Relaxed structures from a DFT study of a CuInP2S6-type monolayer of CuInP2S6; at +4% biaxial strain

They can include metastable forms, forms that only their symmetry keeps from distorting, and reference structures, such as a clean host or a free molecule. Many lattices were held, and may come from another functional.

A free-standing sheet (1 Cu, 1 In, 2 P and 6 S atoms), relaxed in r2SCAN+rVV10:
10
Lattice="5.482 -3.165 0 5.482 3.165 0 0 0 18" pbc="T T F"
S 5.438 -1.17 7.415
S 1.749 -0.959 7.415
S 3.776 2.13 7.415
P 0 0 7.9
Cu 3.655 0 9
In 7.309 0 9
P 0 0 10.1
S 3.776 -2.13 10.585
S 1.749 0.959 10.585
S 5.438 1.17 10.585

A free-standing sheet (1 Cu, 1 In, 2 P and 6 S atoms), relaxed in r2SCAN+rVV10:
10
Lattice="5.482 -3.165 0 5.482 3.165 0 0 0 18" pbc="T T F"
S 5.498 -1.205 7.346
S 9.258 -0.965 7.346
S 7.17 2.171 7.345
P 0 0 7.866
In 7.309 0.001 8.797
P 0.001 0 10.084
Cu 3.655 0 10.358
S 7.168 -2.098 10.66
S 9.198 0.925 10.66
S 5.564 1.171 10.659

A free-standing sheet (1 Cu, 1 In, 2 P and 6 S atoms), relaxed in r2SCAN+rVV10:
10
Lattice="5.482 -3.165 0 5.482 3.165 0 0 0 18" pbc="T T F"
S 5.391 -1.31 7.264
S 7.056 2.064 7.339
S 3.683 1.964 7.535
P 5.39 3.071 7.897
Cu 4.49 0 9
In 7.289 0 9
P 5.39 -3.071 10.103
S 3.683 -1.964 10.465
S 7.056 -2.064 10.661
S 5.391 1.31 10.736

A free-standing sheet (1 Cu, 1 In, 2 P and 6 S atoms), relaxed in r2SCAN+rVV10:
10
Lattice="5.482 -3.165 0 5.482 3.165 0 0 0 18" pbc="T T F"
S 5.575 -1.273 7.291
S 7.279 2.11 7.42
S 3.821 2.072 7.463
P 5.522 3.126 7.898
Cu 3.142 0 9
In 7.281 0 9
P 5.522 -3.126 10.102
S 3.821 -2.072 10.537
S 7.279 -2.11 10.58
S 5.575 1.273 10.709

A free-standing sheet (1 Cu, 1 In, 2 P and 6 S atoms), relaxed in r2SCAN+rVV10 while held at one point of the path of reversal:
10
Lattice="5.482 -3.165 0 5.482 3.165 0 0 0 18" pbc="T T F"
S 5.392 -1.311 7.28
S 7.057 2.064 7.355
S 3.684 1.963 7.551
P 5.391 3.071 7.913
Cu 4.487 -0.001 9.016
In 7.289 0 9.015
P 5.39 -3.071 10.119
S 3.683 -1.962 10.48
S 7.056 -2.064 10.677
S 5.391 1.311 10.752

A free-standing sheet (1 Cu, 1 In, 2 P and 6 S atoms), relaxed in r2SCAN:
10
Lattice="5.507 -3.1795 0 5.507 3.1795 0 0 0 18" pbc="T T F"
S 5.47 -1.184 7.414
S 1.746 -0.965 7.414
S 3.798 2.15 7.414
P 0 0 7.9
Cu 3.671 0 9
In 7.343 0 9
P 0 0 10.1
S 3.798 -2.15 10.586
S 1.746 0.965 10.586
S 5.47 1.184 10.586

A free-standing sheet (1 Cu, 1 In, 2 P and 6 S atoms), relaxed in r2SCAN:
10
Lattice="5.507 -3.1795 0 5.507 3.1795 0 0 0 18" pbc="T T F"
S 5.547 -1.221 7.343
S 9.298 -0.943 7.342
S 7.181 2.166 7.341
P 0 0 7.868
In 7.342 0.001 8.802
P 0.001 0 10.09
Cu 3.672 0 10.38
S 7.198 -2.119 10.666
S 9.25 0.932 10.666
S 5.582 1.184 10.665

A free-standing sheet (1 Cu, 1 In, 2 P and 6 S atoms), relaxed in r2SCAN:
10
Lattice="5.507 -3.1795 0 5.507 3.1795 0 0 0 18" pbc="T T F"
S 5.417 -1.32 7.265
S 7.068 2.073 7.331
S 3.699 1.989 7.528
P 5.41 3.088 7.896
Cu 4.551 0 9
In 7.332 0 9
P 5.41 -3.088 10.104
S 3.699 -1.989 10.472
S 7.068 -2.073 10.669
S 5.417 1.32 10.735

A free-standing sheet (1 Cu, 1 In, 2 P and 6 S atoms), relaxed in r2SCAN:
10
Lattice="5.507 -3.1795 0 5.507 3.1795 0 0 0 18" pbc="T T F"
S 5.62 -1.285 7.289
S 7.304 2.118 7.418
S 3.846 2.106 7.451
P 5.55 3.145 7.896
Cu 3.109 0 9
In 7.322 0 9
P 5.55 -3.145 10.104
S 3.846 -2.106 10.549
S 7.304 -2.118 10.582
S 5.62 1.285 10.711

A free-standing sheet (1 Cu, 1 In, 2 P and 6 S atoms), relaxed in r2SCAN while held at one point of the path of reversal:
10
Lattice="5.507 -3.1795 0 5.507 3.1795 0 0 0 18" pbc="T T F"
S 5.417 -1.32 7.281
S 7.069 2.074 7.348
S 3.7 1.988 7.544
P 5.411 3.088 7.912
Cu 4.548 -0.002 9.016
In 7.332 0 9.015
P 5.41 -3.088 10.12
S 3.699 -1.988 10.486
S 7.068 -2.073 10.684
S 5.416 1.321 10.751

A free-standing sheet (1 Cu, 1 In, 2 P and 6 S atoms), relaxed in PBEsol:
10
Lattice="5.4475 -3.1451 0 5.4475 3.1451 0 0 0 18" pbc="T T F"
S 5.369 -1.138 7.43
S 1.777 -0.936 7.43
S 3.749 2.074 7.43
P 0 0 7.899
Cu 3.632 0 9
In 7.263 0 9
P 0 0 10.101
S 3.749 -2.074 10.57
S 1.777 0.936 10.57
S 5.369 1.138 10.57

A free-standing sheet (1 Cu, 1 In, 2 P and 6 S atoms), relaxed in PBEsol:
10
Lattice="5.4475 -3.1451 0 5.4475 3.1451 0 0 0 18" pbc="T T F"
S 5.447 -1.179 7.345
S 9.192 -0.982 7.345
S 7.149 2.162 7.343
P 0 0 7.861
In 7.263 0.001 8.795
P 0.001 0 10.082
Cu 3.632 0 10.363
S 7.139 -2.073 10.663
S 9.121 0.927 10.663
S 5.532 1.144 10.662

A free-standing sheet (1 Cu, 1 In, 2 P and 6 S atoms), relaxed in PBEsol:
10
Lattice="5.4475 -3.1451 0 5.4475 3.1451 0 0 0 18" pbc="T T F"
S 5.344 -1.307 7.253
S 7.031 2.036 7.331
S 3.657 1.881 7.576
P 5.357 3.036 7.897
Cu 4.456 0 9
In 7.242 0 9
P 5.357 -3.036 10.103
S 3.657 -1.881 10.424
S 7.031 -2.036 10.669
S 5.344 1.307 10.747

A free-standing sheet (1 Cu, 1 In, 2 P and 6 S atoms), relaxed in PBEsol:
10
Lattice="5.4475 -3.1451 0 5.4475 3.1451 0 0 0 18" pbc="T T F"
S 5.529 -1.299 7.249
S 7.262 2.076 7.438
S 3.781 1.963 7.524
P 5.482 3.073 7.899
Cu 3.167 0 9
In 7.202 0 9
P 5.482 -3.073 10.101
S 3.781 -1.963 10.476
S 7.262 -2.076 10.562
S 5.529 1.299 10.751

A free-standing sheet (1 Cu, 1 In, 2 P and 6 S atoms), relaxed in PBEsol while held at one point of the path of reversal:
10
Lattice="5.4475 -3.1451 0 5.4475 3.1451 0 0 0 18" pbc="T T F"
S 5.345 -1.306 7.269
S 7.031 2.036 7.347
S 3.657 1.88 7.592
P 5.357 3.035 7.913
Cu 4.453 -0.001 9.016
In 7.243 0 9.015
P 5.357 -3.035 10.119
S 3.657 -1.88 10.439
S 7.031 -2.036 10.685
S 5.344 1.307 10.763

A free-standing sheet (1 Cu, 1 In, 2 P and 6 S atoms), relaxed in LDA:
10
Lattice="5.3909 -3.1125 0 5.3909 3.1125 0 0 0 18" pbc="T T F"
S 5.297 -1.11 7.448
S 1.781 -0.92 7.448
S 3.704 2.03 7.448
P 0 0 7.903
Cu 3.594 0 9
In 7.188 0 9
P 0 0 10.097
S 3.704 -2.03 10.552
S 1.781 0.92 10.552
S 5.297 1.11 10.552

A free-standing sheet (1 Cu, 1 In, 2 P and 6 S atoms), relaxed in LDA:
10
Lattice="5.3909 -3.1125 0 5.3909 3.1125 0 0 0 18" pbc="T T F"
S 5.353 -1.15 7.364
S 1.718 -0.949 7.362
S 3.71 2.099 7.364
P 0 0 7.865
In 7.187 0.001 8.782
P 0 0 10.074
Cu 3.594 0 10.354
S 7.074 -2.038 10.643
S 9.01 0.919 10.643
S 5.481 1.117 10.643

A free-standing sheet (1 Cu, 1 In, 2 P and 6 S atoms), relaxed in LDA:
10
Lattice="5.3909 -3.1125 0 5.3909 3.1125 0 0 0 18" pbc="T T F"
S 5.279 -1.284 7.264
S 6.984 2.019 7.351
S 3.615 1.833 7.597
P 5.302 3 7.902
Cu 4.388 0 9
In 7.16 0 9
P 5.302 -3 10.098
S 3.615 -1.833 10.403
S 6.984 -2.019 10.649
S 5.279 1.284 10.736

A free-standing sheet (1 Cu, 1 In, 2 P and 6 S atoms), relaxed in LDA:
10
Lattice="5.3909 -3.1125 0 5.3909 3.1125 0 0 0 18" pbc="T T F"
S 5.444 -1.268 7.271
S 3.732 1.913 7.548
S 7.203 2.062 7.453
P 5.422 3.038 7.904
Cu 3.189 0 9
In 7.117 0 9
P 5.422 -3.038 10.096
S 7.203 -2.062 10.547
S 3.732 -1.913 10.452
S 5.444 1.268 10.729

A free-standing sheet (1 Cu, 1 In, 2 P and 6 S atoms), relaxed in LDA while held at one point of the path of reversal:
10
Lattice="5.3909 -3.1125 0 5.3909 3.1125 0 0 0 18" pbc="T T F"
S 5.279 -1.284 7.28
S 6.984 2.019 7.366
S 3.615 1.832 7.613
P 5.302 3 7.918
Cu 4.385 -0.001 9.016
In 7.161 0 9.015
P 5.303 -3 10.114
S 3.615 -1.832 10.419
S 6.985 -2.019 10.665
S 5.28 1.284 10.752
